Relaxed crystal structures

FeOF (P21/m), relaxed in r2SCAN+U+rVV10:
{"group": "P2_1/m", "cell": {"a": 3.787, "b": 3.269, "c": 5.208, "beta": 109.2}, "sites": [["Fe", "2e", 0.1694, 0.25, 0.3093], ["O", "2e", 0.7328, 0.25, 0.4488], ["F", "2e", 0.7547, 0.25, 0.9394]]}

V2O5 (C2/m), relaxed in r2SCAN+U+rVV10:
{"group": "C2/m", "cell": {"a": 11.492, "b": 3.547, "c": 4.246, "beta": 90.34}, "sites": [["V", "4i", 0.1485, 0, 0.1096], ["O", "4i", 0.1468, 0, 0.4811], ["O", "4i", 0.3186, 0, -0.0017], ["O", "2a", 0, 0, 0]]}

V3O7 (Pmm2), relaxed in r2SCAN+U+rVV10:
{"group": "Pmm2", "cell": {"a": 7.855, "b": 7.197, "c": 4.209}, "sites": [["V", "2e", 0.2808, 0, 0.1082], ["V", "2f", 0.2825, 0.5, 0.117], ["V", "2g", 0, 0.25, 0.3633], ["O", "1a", 0, 0, 0.2356], ["O", "1b", 0, 0.5, 0.2314], ["O", "1c", 0.5, 0, 0.1945], ["O", "1d", 0.5, 0.5, 0.2156], ["O", "2e", 0.2783, 0, 0.7317], ["O", "2f", 0.2842, 0.5, 0.7421], ["O", "2g", 0, 0.2517, 0.7382], ["O", "4i", 0.2348, 0.2558, 0.2285]]}

V2O5 (Cmm2), relaxed in r2SCAN+U+rVV10:
{"group": "Cmm2", "cell": {"a": 11.81, "b": 3.553, "c": 4.059}, "sites": [["V", "4d", 0.1458, 0, 0.105], ["O", "4d", 0.1454, 0, 0.4953], ["O", "4d", 0.3173, 0, 0.0171], ["O", "2a", 0, 0, 1.0026]]}

V2O3F2 (C2/m), relaxed in r2SCAN+U+rVV10:
{"group": "C2/m", "cell": {"a": 11.707, "b": 2.984, "c": 6.756, "beta": 138.01}, "sites": [["V", "4i", 0.1851, 0, 0.0878], ["O", "4i", 0.6222, 0, 0.8422], ["O", "2a", 0, 0, 0], ["F", "4i", 0.7919, 0, 0.3698]]}

V2O4F (Cm), relaxed in r2SCAN+U+rVV10:
{"group": "Cm", "cell": {"a": 11.77, "b": 3.696, "c": 3.961, "beta": 89.38}, "sites": [["V", "2a", 0.16, 0, 0.115], ["V", "2a", 0.8412, 0, 0.9151], ["O", "2a", 0.1477, 0, 0.5175], ["O", "2a", 0.8525, 0, 0.5162], ["O", "2a", 0.3258, 0, 1.015], ["O", "2a", 0.687, 0, -0.0012], ["F", "2a", -0.0032, 0, 0.0166]]}

VO2F (C2/m), relaxed in r2SCAN+U+rVV10:
{"group": "C2/m", "cell": {"a": 9.172, "b": 3.582, "c": 6.346, "beta": 109.58}, "sites": [["V", "4i", 0.2027, 0, 0.1585], ["O", "4i", 0.33, 0, 0.3932], ["O", "4i", 0.689, 0, 0.063], ["F", "4i", 0.0253, 0, 0.2123]]}
